Relaxed structures: I-4 ZnAl2Te4(100) on P63/mmc MoSe2(0001)

2 cells of ZnAl2Te4(100) on 15 of MoSe2(0001), with [001] along [7-5-20]; the film is strained by +2.1% and −2.0% in the plane and +0.0% along its normal. The learned potential PET-MAD placed the film on the substrate, for up to three pairs of terminations. DFT then relaxed up to 6 Å on each side of the interface, with the rest of the substrate held and the rest of the film rigid, and the same atoms of each slab alone.

The strained slab of I-4 ZnAl2Te4(100) alone (24 Al, 48 Te and 12 Zn atoms), relaxed in r2SCAN+rVV10:
84
Lattice="-3.31 11.466 0 -11.5849 -2.8665 0 0 0 32" pbc="T T F"
Te -10.581 5.304 6.763
Te -4.788 6.736 6.763
Te -14.401 7.596 6.85
Te -8.609 9.03 6.849
Al -9.618 7.098 8.267
Al -3.825 8.531 8.267
Zn -11.468 4.159 8.804
Zn -5.675 5.592 8.805
Al -13.541 8.773 8.876
Al -7.748 10.207 8.875
Te -11.941 -0.991 9.864
Te -6.147 0.442 9.863
Te -9.722 2.47 9.891
Te -3.929 3.903 9.89
Te -13.598 4.84 10.099
Te -7.805 6.274 10.099
Te -11.399 8.099 10.085
Te -5.606 9.531 10.085
Zn -7.136 -1.398 11.539
Zn -1.344 0.035 11.539
Al -10.832 0.741 11.527
Al -5.039 2.174 11.527
Al -8.748 4.302 11.512
Al -2.956 5.734 11.512
Te -10.7 5.43 12.911
Te -4.907 6.863 12.911
Te -14.265 7.487 12.928
Te -8.472 8.92 12.928
Te -8.919 -0.223 13.084
Te -3.126 1.21 13.084
Te -12.777 1.675 13.061
Te -6.984 3.108 13.061
Al -9.993 -2.135 14.521
Al -4.201 -0.702 14.521
Zn -11.683 3.583 14.525
Zn -5.891 5.016 14.525
Al -9.598 7.174 14.527
Al -3.805 8.607 14.527
Te -11.941 -1.02 15.913
Te -6.149 0.413 15.913
Te -9.713 2.471 15.931
Te -3.921 3.904 15.931
Te -13.47 4.793 16.086
Te -7.678 6.226 16.086
Te -11.535 8.124 16.063
Te -5.743 9.557 16.063
Zn -7.132 -1.433 17.528
Zn -1.339 0 17.528
Al -10.839 0.724 17.529
Al -5.047 2.157 17.529
Al -8.752 4.314 17.523
Al -2.96 5.748 17.523
Te -10.7 5.43 18.916
Te -4.907 6.863 18.916
Te -14.265 7.487 18.933
Te -8.472 8.92 18.933
Te -8.919 -0.223 19.088
Te -3.126 1.21 19.088
Te -12.777 1.675 19.065
Te -6.984 3.108 19.065
Al -9.995 -2.152 20.528
Al -4.202 -0.719 20.528
Zn -11.687 3.612 20.523
Zn -5.895 5.045 20.523
Al -9.614 7.186 20.528
Al -3.821 8.62 20.528
Te -11.893 -0.929 21.879
Te -6.1 0.504 21.879
Te -9.78 2.381 21.894
Te -3.987 3.814 21.894
Te -13.484 4.829 22.13
Te -7.691 6.262 22.13
Te -11.524 8.134 22.103
Te -5.732 9.567 22.103
Al -8.216 3.952 23.145
Al -2.424 5.385 23.145
Zn -7.67 -1.025 23.232
Zn -1.878 0.408 23.232
Al -10.788 0.67 23.721
Al -4.996 2.103 23.721
Te -12.623 1.876 25.132
Te -6.831 3.309 25.132
Te -9.064 -0.428 25.226
Te -3.272 1.006 25.226
